Relaxed structures from a DFT study of an N vacancy near the interface of pseudomorphic Al0.25Ga0.75N on GaN(0001)

They can include metastable forms and reference structures, such as a clean host or a free molecule. Learned potentials proposed many of the starting structures, and made any amorphous part.

A periodic cell (Al20Ga140N159, charge -1), relaxed in HSE06:
319
Lattice="12.7344 0 0 0 11.0283 0 0 0 25.7721" pbc="T T T"
N 3.175 1.833 0.663
N 6.356 1.835 0.71
N 9.539 1.831 0.661
N 12.725 1.832 0.707
N 1.58 4.588 0.707
N 4.766 4.59 0.709
N 7.943 4.589 0.708
N 11.133 4.589 0.706
N 3.175 7.349 0.71
N 6.356 7.347 0.668
N 9.54 7.349 0.707
N 12.726 7.347 0.661
N 1.585 10.1 0.709
N 4.763 10.103 0.712
N 7.95 10.102 0.71
N 11.132 10.099 0.706
Ga 1.59 0.914 1.333
Ga 4.759 0.917 1.34
Ga 7.951 0.916 1.337
Ga 11.125 0.912 1.33
Ga 3.173 3.665 1.335
Ga 9.537 3.664 1.329
Ga 12.723 3.669 1.344
Ga 1.577 6.43 1.335
Ga 4.769 6.43 1.342
Ga 7.943 6.431 1.336
Ga 11.138 6.433 1.331
Ga 6.356 9.179 1.34
Ga 9.54 9.184 1.349
Ga 12.726 9.177 1.337
Ga 6.353 3.671 1.352
Ga 3.174 9.182 1.355
N 1.584 0.906 3.285
N 4.755 0.912 3.295
N 7.94 0.91 3.291
N 11.119 0.903 3.281
N 3.166 3.664 3.288
N 6.344 3.667 3.302
N 9.525 3.662 3.28
N 12.714 3.663 3.291
N 1.575 6.424 3.288
N 4.759 6.424 3.298
N 7.94 6.426 3.291
N 11.131 6.432 3.283
N 3.169 9.177 3.306
N 6.35 9.18 3.295
N 9.534 9.181 3.299
N 12.722 9.175 3.292
Ga 3.165 1.833 3.944
Ga 6.347 1.828 3.938
Ga 9.533 1.827 3.929
Ga 12.717 1.815 3.913
Ga 1.574 4.585 3.928
Ga 4.75 4.585 3.945
Ga 7.937 4.587 3.931
Ga 11.115 4.59 3.911
Ga 3.163 7.338 3.947
Ga 6.35 7.344 3.941
Ga 9.535 7.341 3.933
Ga 12.724 7.339 3.943
Ga 1.576 10.098 3.939
Ga 4.759 10.103 3.942
Ga 7.942 10.1 3.935
Ga 11.13 10.094 3.934
N 3.159 1.838 5.896
N 6.341 1.827 5.891
N 9.529 1.822 5.879
N 12.712 1.796 5.852
N 1.556 4.575 5.872
N 4.737 4.583 5.899
N 7.926 4.585 5.882
N 11.096 4.593 5.851
N 3.155 7.331 5.901
N 6.347 7.345 5.892
N 9.532 7.339 5.885
N 12.727 7.33 5.896
N 1.574 10.093 5.891
N 4.753 10.104 5.896
N 7.941 10.098 5.888
N 11.129 10.082 5.886
Ga 1.573 0.906 6.529
Ga 4.744 0.918 6.545
Ga 7.935 0.909 6.528
Ga 11.121 0.894 6.517
Ga 12.681 3.643 6.46
Ga 6.334 3.668 6.532
Ga 9.52 3.663 6.515
Ga 4.755 6.423 6.538
Ga 7.94 6.422 6.53
Ga 11.128 6.42 6.526
Ga 3.164 9.173 6.538
Ga 6.346 9.185 6.535
Ga 9.533 9.175 6.53
Ga 12.723 9.165 6.543
Ga 3.133 3.677 6.564
Ga 1.571 6.39 6.566
N 12.601 3.595 8.358
N 1.578 0.908 8.479
N 4.736 0.93 8.5
N 7.929 0.909 8.479
N 11.104 0.869 8.465
N 3.107 3.699 8.521
N 6.327 3.672 8.482
N 9.495 3.656 8.462
N 1.581 6.355 8.526
N 4.767 6.431 8.484
N 7.946 6.426 8.482
N 11.137 6.422 8.476
N 3.169 9.174 8.488
N 6.347 9.193 8.487
N 9.533 9.171 8.483
N 12.733 9.152 8.499
Ga 6.341 1.837 9.126
Ga 9.531 1.821 9.107
Ga 12.693 1.799 9.086
Ga 4.731 4.596 9.135
Ga 7.926 4.586 9.121
Ga 11.094 4.573 9.084
Ga 3.165 7.326 9.139
Ga 9.548 7.333 9.122
Ga 6.356 7.352 9.123
Ga 1.583 10.102 9.129
Ga 4.753 10.116 9.131
Ga 7.947 10.102 9.122
Ga 11.136 10.072 9.125
Ga 3.144 1.874 9.161
Ga 1.397 4.476 9.24
Ga 0.02 7.301 9.159
N 12.706 1.786 11.039
N 11.102 4.593 11.038
N 9.549 1.822 11.061
N 6.369 1.85 11.081
N 3.147 1.986 11.115
N 4.841 4.635 11.075
N 7.974 4.6 11.075
N 0.118 7.258 11.113
N 9.587 7.343 11.077
N 3.255 7.412 11.078
N 6.407 7.385 11.075
N 1.606 10.131 11.084
N 7.972 10.115 11.077
N 11.171 10.065 11.08
N 4.782 10.175 11.086
Ga 0.085 3.714 11.431
Ga 7.958 0.923 11.711
Ga 11.143 0.894 11.702
Ga 1.595 0.962 11.705
Ga 4.74 1.001 11.719
Ga 6.383 3.689 11.707
Ga 9.561 3.663 11.702
Ga 7.985 6.438 11.709
Ga 11.197 6.414 11.702
Ga 4.819 6.464 11.716
Ga 0.05 9.136 11.714
Ga 3.202 9.224 11.709
Ga 6.369 9.22 11.713
Ga 9.565 9.179 11.702
Ga 3.138 3.956 11.797
Ga 1.813 6.273 11.8
N 0.065 3.711 13.513
N 8.002 0.946 13.675
N 11.128 0.947 13.665
N 1.64 0.95 13.672
N 4.761 0.955 13.683
N 9.578 3.646 13.667
N 6.395 3.69 13.661
N 4.834 6.47 13.688
N 7.952 6.46 13.675
N 11.197 6.461 13.669
N 0.017 9.167 13.678
N 3.205 9.213 13.662
N 6.383 9.171 13.678
N 9.567 9.198 13.653
N 3.232 3.65 13.761
N 1.592 6.494 13.765
Ga 0.024 1.886 14.227
Ga 11.201 4.592 14.228
Al 9.569 1.846 14.265
Al 3.201 1.852 14.283
Ga 6.382 1.855 14.291
Ga 1.618 4.614 14.283
Ga 4.812 4.614 14.313
Ga 7.989 4.603 14.285
Al 0.021 7.368 14.281
Ga 3.216 7.381 14.314
Al 6.392 7.367 14.276
Ga 9.577 7.357 14.282
Ga 1.607 10.126 14.285
Ga 4.792 10.129 14.289
Ga 7.978 10.119 14.287
Ga 11.162 10.121 14.279
N 3.198 1.84 16.186
N 9.564 1.846 16.165
N 0.013 1.894 16.212
N 7.95 4.587 16.247
N 11.199 4.581 16.212
N 0.007 7.367 16.184
N 6.389 7.365 16.176
N 9.568 7.394 16.245
N 1.634 10.103 16.25
N 8.005 10.101 16.248
N 11.127 10.104 16.242
N 6.383 1.883 16.253
N 1.572 4.585 16.255
N 4.832 4.594 16.272
N 3.21 7.404 16.273
N 4.763 10.104 16.253
Ga 1.604 0.937 16.835
Ga 7.982 0.933 16.844
Ga 11.155 0.938 16.827
Al 0.016 3.685 16.835
Ga 3.198 3.678 16.838
Al 6.389 3.686 16.849
Ga 9.577 3.678 16.828
Ga 1.599 6.448 16.836
Ga 7.971 6.446 16.845
Ga 11.165 6.437 16.834
Ga 0.012 9.193 16.846
Al 3.198 9.207 16.849
Ga 6.383 9.193 16.848
Al 9.567 9.198 16.838
Ga 4.783 0.933 16.851
Ga 4.804 6.452 16.859
N 0.007 3.681 18.733
N 6.381 3.681 18.744
N 3.192 9.202 18.744
N 9.561 9.196 18.735
N 1.629 0.947 18.802
N 4.754 0.944 18.812
N 8.002 0.943 18.806
N 11.121 0.945 18.794
N 3.194 3.645 18.806
N 9.564 3.645 18.796
N 1.569 6.459 18.805
N 4.82 6.46 18.818
N 7.937 6.458 18.807
N 11.184 6.453 18.8
N 0.008 9.16 18.808
N 6.377 9.159 18.809
Al 3.19 1.845 19.402
Al 9.562 1.845 19.398
Ga 0.007 1.852 19.404
Ga 6.378 1.851 19.408
Ga 1.595 4.598 19.399
Ga 4.792 4.596 19.406
Ga 7.966 4.597 19.404
Ga 11.159 4.596 19.404
Al 0.008 7.356 19.4
Ga 3.191 7.367 19.405
Al 6.379 7.359 19.41
Ga 9.562 7.364 19.402
Ga 1.605 10.115 19.405
Ga 4.779 10.112 19.41
Ga 7.976 10.111 19.405
Ga 11.145 10.114 19.401
N 3.186 1.84 21.296
N 9.555 1.841 21.293
N 0.003 7.354 21.294
N 6.372 7.356 21.301
N 0.003 1.878 21.365
N 6.371 1.877 21.369
N 1.562 4.578 21.364
N 4.811 4.579 21.368
N 7.931 4.579 21.366
N 11.178 4.579 21.365
N 3.187 7.392 21.368
N 9.555 7.392 21.365
N 1.627 10.094 21.367
N 4.747 10.093 21.37
N 7.995 10.093 21.367
N 11.113 10.094 21.364
Ga 1.601 0.926 21.968
Ga 4.77 0.926 21.968
Ga 7.97 0.925 21.967
Ga 11.137 0.925 21.966
Al 0.003 3.678 21.967
Ga 3.186 3.67 21.966
Al 6.37 3.678 21.969
Ga 9.554 3.669 21.967
Ga 1.587 6.439 21.965
Ga 4.785 6.44 21.968
Ga 7.956 6.439 21.968
Ga 11.153 6.439 21.966
Ga 0.002 9.184 21.964
Al 3.186 9.192 21.97
Ga 6.37 9.184 21.971
Al 9.553 9.192 21.968
N 1.623 0.937 23.926
N 4.738 0.937 23.927
N 7.989 0.937 23.925
N 11.104 0.937 23.924
N 3.18 3.635 23.924
N 9.547 3.634 23.925
N 6.363 3.674 23.863
N 12.731 3.674 23.862
N 1.555 6.451 23.924
N 4.806 6.452 23.926
N 7.921 6.452 23.926
N 11.173 6.452 23.924
N 6.364 9.149 23.929
N 12.731 9.149 23.923
N 3.181 9.189 23.864
N 9.547 9.189 23.862
Al 3.18 1.836 24.537
Ga 6.363 1.841 24.529
Al 9.546 1.835 24.536
Ga 12.731 1.84 24.527
Ga 1.584 4.591 24.527
Ga 4.775 4.591 24.529
Ga 7.949 4.591 24.528
Ga 11.143 4.591 24.526
Ga 3.18 7.355 24.53
Al 6.362 7.35 24.54
Ga 9.547 7.355 24.528
Al 12.731 7.35 24.535
Ga 1.593 10.104 24.529
Ga 4.767 10.105 24.532
Ga 7.96 10.105 24.53
Ga 11.135 10.103 24.527

A periodic cell (Al20Ga140N159, charge -2, net moment 1 μB), relaxed in HSE06:
319
Lattice="12.7344 0 0 0 11.0283 0 0 0 25.7721" pbc="T T T"
N 3.175 1.833 0.661
N 6.355 1.835 0.709
N 9.539 1.831 0.659
N 12.725 1.832 0.706
N 1.579 4.589 0.706
N 4.766 4.59 0.708
N 7.943 4.589 0.707
N 11.132 4.589 0.705
N 3.175 7.349 0.709
N 6.356 7.347 0.666
N 9.54 7.349 0.706
N 12.726 7.347 0.659
N 1.585 10.1 0.708
N 4.762 10.103 0.711
N 7.95 10.103 0.709
N 11.131 10.099 0.705
Ga 1.589 0.914 1.334
Ga 4.758 0.917 1.341
Ga 7.951 0.916 1.337
Ga 11.125 0.912 1.33
Ga 3.172 3.664 1.336
Ga 9.536 3.664 1.33
Ga 12.723 3.669 1.345
Ga 1.577 6.43 1.336
Ga 4.769 6.43 1.343
Ga 7.943 6.431 1.337
Ga 11.138 6.433 1.332
Ga 6.356 9.179 1.34
Ga 12.725 9.177 1.338
Ga 6.353 3.671 1.353
Ga 3.174 9.183 1.356
Ga 9.54 9.184 1.35
N 1.584 0.906 3.286
N 4.754 0.912 3.296
N 7.94 0.911 3.292
N 11.119 0.903 3.282
N 3.166 3.664 3.288
N 6.343 3.667 3.303
N 9.526 3.662 3.281
N 12.714 3.663 3.293
N 1.575 6.424 3.288
N 4.76 6.424 3.299
N 7.94 6.426 3.291
N 11.131 6.432 3.284
N 3.169 9.177 3.307
N 6.35 9.18 3.296
N 9.534 9.18 3.299
N 12.722 9.175 3.292
Ga 3.165 1.833 3.945
Ga 6.347 1.828 3.939
Ga 9.533 1.827 3.931
Ga 12.717 1.815 3.913
Ga 1.574 4.585 3.929
Ga 4.75 4.585 3.946
Ga 7.937 4.587 3.932
Ga 11.115 4.59 3.912
Ga 3.164 7.338 3.948
Ga 6.349 7.344 3.942
Ga 9.535 7.341 3.934
Ga 12.724 7.339 3.944
Ga 1.576 10.098 3.94
Ga 4.758 10.102 3.943
Ga 7.942 10.1 3.936
Ga 11.13 10.094 3.935
N 3.158 1.839 5.899
N 6.34 1.827 5.894
N 9.528 1.822 5.882
N 12.711 1.796 5.854
N 1.555 4.575 5.874
N 4.736 4.583 5.902
N 7.925 4.586 5.884
N 11.095 4.593 5.853
N 3.155 7.331 5.904
N 6.346 7.345 5.895
N 9.531 7.339 5.888
N 12.726 7.33 5.898
N 1.573 10.093 5.894
N 4.752 10.105 5.898
N 7.94 10.098 5.891
N 11.129 10.082 5.888
Ga 1.572 0.906 6.53
Ga 4.744 0.918 6.546
Ga 7.934 0.909 6.529
Ga 11.12 0.894 6.518
Ga 12.68 3.643 6.46
Ga 6.333 3.668 6.534
Ga 9.519 3.664 6.516
Ga 4.754 6.423 6.54
Ga 7.939 6.422 6.531
Ga 11.127 6.42 6.527
Ga 3.163 9.173 6.539
Ga 6.345 9.185 6.536
Ga 9.532 9.175 6.53
Ga 12.723 9.165 6.544
Ga 3.132 3.677 6.565
Ga 1.571 6.39 6.567
N 12.6 3.594 8.359
N 1.578 0.908 8.483
N 4.736 0.93 8.503
N 7.929 0.909 8.482
N 11.104 0.87 8.468
N 3.106 3.699 8.525
N 6.326 3.672 8.486
N 9.495 3.657 8.465
N 1.581 6.355 8.527
N 4.766 6.431 8.487
N 7.946 6.426 8.485
N 11.137 6.422 8.48
N 3.169 9.173 8.492
N 6.347 9.193 8.49
N 9.533 9.171 8.486
N 12.733 9.152 8.502
Ga 6.341 1.837 9.126
Ga 9.53 1.821 9.107
Ga 12.693 1.799 9.086
Ga 4.729 4.596 9.137
Ga 7.925 4.586 9.122
Ga 11.093 4.572 9.084
Ga 3.164 7.325 9.139
Ga 9.548 7.333 9.123
Ga 6.356 7.352 9.124
Ga 1.583 10.102 9.13
Ga 4.753 10.116 9.132
Ga 7.946 10.102 9.122
Ga 11.136 10.073 9.126
Ga 3.144 1.874 9.162
Ga 1.395 4.479 9.238
Ga 0.02 7.302 9.16
N 12.708 1.789 11.041
N 11.102 4.593 11.04
N 9.55 1.822 11.063
N 6.369 1.85 11.083
N 3.147 1.986 11.118
N 4.84 4.634 11.078
N 7.974 4.599 11.078
N 0.118 7.257 11.116
N 9.587 7.343 11.079
N 3.253 7.41 11.08
N 6.406 7.384 11.077
N 1.605 10.131 11.086
N 7.971 10.115 11.08
N 11.171 10.066 11.083
N 4.782 10.174 11.089
Ga 0.088 3.718 11.428
Ga 7.958 0.923 11.711
Ga 11.143 0.896 11.701
Ga 1.595 0.962 11.704
Ga 4.74 1.001 11.72
Ga 6.383 3.689 11.707
Ga 9.561 3.663 11.702
Ga 7.985 6.439 11.709
Ga 11.197 6.414 11.701
Ga 4.819 6.464 11.716
Ga 0.05 9.135 11.713
Ga 3.201 9.223 11.709
Ga 6.369 9.22 11.713
Ga 9.565 9.179 11.702
Ga 3.136 3.954 11.8
Ga 1.812 6.27 11.8
N 0.065 3.711 13.514
N 8.003 0.946 13.676
N 11.129 0.948 13.666
N 1.641 0.95 13.672
N 4.762 0.954 13.685
N 9.579 3.646 13.667
N 6.396 3.69 13.662
N 4.835 6.469 13.689
N 7.952 6.46 13.676
N 11.198 6.461 13.669
N 0.018 9.166 13.679
N 3.205 9.212 13.663
N 6.383 9.171 13.679
N 9.567 9.198 13.654
N 3.233 3.649 13.765
N 1.592 6.494 13.765
Ga 0.024 1.887 14.226
Ga 11.202 4.591 14.227
Al 9.569 1.846 14.264
Al 3.202 1.851 14.283
Ga 6.383 1.855 14.29
Ga 1.619 4.613 14.282
Ga 4.813 4.614 14.313
Ga 7.99 4.603 14.284
Al 0.021 7.368 14.28
Ga 3.216 7.38 14.312
Al 6.392 7.367 14.276
Ga 9.578 7.357 14.281
Ga 1.607 10.126 14.284
Ga 4.792 10.129 14.288
Ga 7.979 10.118 14.286
Ga 11.162 10.121 14.278
N 3.198 1.839 16.185
N 9.564 1.846 16.163
N 0.014 1.895 16.211
N 7.951 4.587 16.247
N 11.2 4.581 16.211
N 0.007 7.367 16.182
N 6.389 7.364 16.175
N 9.569 7.395 16.244
N 1.634 10.103 16.249
N 8.006 10.101 16.247
N 11.127 10.104 16.242
N 6.383 1.883 16.252
N 1.572 4.585 16.255
N 4.833 4.594 16.272
N 3.21 7.404 16.271
N 4.763 10.104 16.252
Ga 1.604 0.937 16.834
Ga 7.982 0.933 16.843
Ga 11.156 0.938 16.826
Al 0.016 3.685 16.834
Ga 3.199 3.677 16.837
Al 6.389 3.686 16.848
Ga 9.578 3.678 16.828
Ga 1.599 6.448 16.835
Ga 7.971 6.446 16.844
Ga 11.166 6.437 16.833
Ga 0.012 9.193 16.845
Al 3.198 9.206 16.848
Ga 6.383 9.193 16.847
Al 9.568 9.198 16.836
Ga 4.783 0.933 16.851
Ga 4.805 6.452 16.858
N 0.008 3.681 18.731
N 6.382 3.681 18.741
N 3.193 9.202 18.742
N 9.562 9.196 18.732
N 1.629 0.947 18.799
N 4.754 0.944 18.81
N 8.003 0.944 18.803
N 11.122 0.946 18.792
N 3.195 3.645 18.804
N 9.565 3.645 18.794
N 1.569 6.459 18.803
N 4.821 6.461 18.816
N 7.937 6.458 18.805
N 11.184 6.453 18.798
N 0.009 9.16 18.806
N 6.378 9.159 18.807
Al 3.19 1.845 19.401
Al 9.563 1.845 19.397
Ga 0.007 1.853 19.403
Ga 6.379 1.851 19.407
Ga 1.595 4.598 19.399
Ga 4.792 4.596 19.405
Ga 7.967 4.596 19.403
Ga 11.159 4.596 19.403
Al 0.009 7.356 19.398
Ga 3.191 7.367 19.405
Al 6.379 7.359 19.409
Ga 9.563 7.364 19.402
Ga 1.605 10.115 19.404
Ga 4.779 10.112 19.41
Ga 7.977 10.111 19.404
Ga 11.145 10.114 19.4
N 3.186 1.84 21.293
N 9.555 1.841 21.289
N 0.003 7.354 21.29
N 6.373 7.356 21.298
N 0.003 1.878 21.363
N 6.371 1.878 21.366
N 1.562 4.578 21.361
N 4.812 4.579 21.365
N 7.931 4.579 21.363
N 11.178 4.579 21.363
N 3.187 7.393 21.365
N 9.555 7.392 21.362
N 1.627 10.094 21.364
N 4.747 10.093 21.368
N 7.995 10.093 21.364
N 11.113 10.094 21.361
Ga 1.602 0.926 21.967
Ga 4.77 0.926 21.968
Ga 7.971 0.926 21.967
Ga 11.137 0.926 21.966
Al 0.003 3.678 21.966
Ga 3.186 3.669 21.965
Al 6.37 3.678 21.968
Ga 9.554 3.669 21.967
Ga 1.586 6.439 21.965
Ga 4.786 6.44 21.968
Ga 7.955 6.439 21.968
Ga 11.154 6.44 21.966
Ga 0.002 9.183 21.964
Al 3.186 9.192 21.969
Ga 6.371 9.184 21.971
Al 9.554 9.192 21.967
N 1.623 0.937 23.923
N 4.737 0.937 23.924
N 7.99 0.937 23.923
N 11.104 0.937 23.922
N 3.18 3.635 23.922
N 9.547 3.634 23.922
N 6.364 3.675 23.86
N 12.731 3.674 23.859
N 1.555 6.452 23.922
N 4.807 6.452 23.924
N 7.921 6.452 23.924
N 11.174 6.452 23.922
N 6.364 9.149 23.926
N 12.732 9.148 23.92
N 3.181 9.189 23.861
N 9.547 9.188 23.859
Al 3.18 1.836 24.537
Ga 6.363 1.842 24.53
Al 9.546 1.835 24.536
Ga 12.731 1.841 24.527
Ga 1.584 4.591 24.527
Ga 4.776 4.591 24.529
Ga 7.949 4.591 24.529
Ga 11.143 4.591 24.527
Ga 3.18 7.356 24.53
Al 6.362 7.35 24.54
Ga 9.547 7.356 24.528
Al 12.731 7.35 24.535
Ga 1.593 10.104 24.529
Ga 4.766 10.105 24.532
Ga 7.96 10.105 24.53
Ga 11.135 10.103 24.527
